Relaxed surfaces of Sc2Ni2Tl (Cmmm)

Miller indices refer to the conventional cell with roughly a = 3.8 Å, b = 13.9 Å, c = 3.4 Å. A slab's termination, or an adsorbate's site, needn't be the most stable one. Unless it was free, the lattice is the bulk crystal's, which may come from another functional.

A (010) slab (4 Ni, 4 Sc and 2 Tl atoms), relaxed in RPBE with the first 4 atoms held:
10
Lattice="3.4438 0 0 0 3.8462 0 0 0 26.9896" pbc="T T F"
Sc 0 1.923 10.471
Tl 1.722 0 12.487
Sc 0 1.923 14.503
Ni 1.722 0 15.271
Sc 0 0 7.533
Ni 1.722 1.923 8.193
Ni 1.722 0 9.687
Ni 1.722 1.923 16.783
Sc 0 0 17.477
Tl 1.722 1.923 19.719

A (010) slab with F added as an adsorbate (1 F, 8 Ni, 8 Sc and 4 Tl atoms), relaxed in RPBE with the first 12 atoms held:
21
Lattice="3.4438 3.8462 0 -3.4438 3.8462 0 0 0 26.9896" pbc="T T F"
Tl -1.722 1.923 6.021
Tl 1.722 1.923 6.021
Sc 0 0 8.262
Sc 0 3.846 8.262
Ni -1.722 1.923 8.957
Ni 1.722 1.923 8.957
Ni -1.722 3.846 10.468
Ni 1.722 3.846 10.468
Sc 0 1.923 11.237
Sc 0 5.769 11.237
Tl -1.722 3.846 13.253
Tl 1.722 3.846 13.253
Sc 0 1.923 15.2
Sc 0 5.769 15.272
Ni -1.722 3.846 16.074
Ni 1.722 3.846 16.074
Ni -1.287 1.923 17.472
Ni 1.287 1.923 17.472
Sc 0 4.199 18.215
Sc 0 7.339 18.215
F 0 5.769 19.629

A (010) slab with F added as an adsorbate (1 F, 8 Ni, 8 Sc and 4 Tl atoms), relaxed in RPBE with the first 12 atoms held:
21
Lattice="3.4438 3.8462 0 -3.4438 3.8462 0 0 0 26.9896" pbc="T T F"
Tl -1.722 1.923 6.021
Tl 1.722 1.923 6.021
Sc 0 0 8.262
Sc 0 3.846 8.262
Ni -1.722 1.923 8.957
Ni 1.722 1.923 8.957
Ni -1.722 3.846 10.468
Ni 1.722 3.846 10.468
Sc 0 1.923 11.237
Sc 0 5.769 11.237
Tl -1.722 3.846 13.253
Tl 1.722 3.846 13.253
Sc -0.001 1.934 15.251
Sc -0.001 5.758 15.251
Ni -1.712 3.846 16.049
Ni 1.71 3.846 16.044
Ni 1.722 1.927 17.441
Ni 1.722 5.765 17.441
Sc -0.004 3.846 18.205
Sc -3.438 3.846 18.395
F -3.367 3.846 20.267

A (010) slab (8 Ni, 8 Sc and 4 Tl atoms), relaxed in RPBE with the first 12 atoms held:
20
Lattice="3.4438 3.8462 0 -3.4438 3.8462 0 0 0 26.9896" pbc="T T F"
Tl -1.722 1.923 6.021
Tl 1.722 1.923 6.021
Sc 0 0 8.262
Sc 0 3.846 8.262
Ni -1.722 1.923 8.957
Ni 1.722 1.923 8.957
Ni -1.722 3.846 10.468
Ni 1.722 3.846 10.468
Sc 0 1.923 11.237
Sc 0 5.769 11.237
Tl -1.722 3.846 13.253
Tl 1.722 3.846 13.253
Sc 0 1.923 15.258
Sc 0 5.769 15.288
Ni -1.722 3.846 16.055
Ni 1.722 3.846 16.055
Ni -1.646 1.923 17.551
Ni 1.646 1.923 17.551
Sc 0 3.902 18.198
Sc 0 7.636 18.198
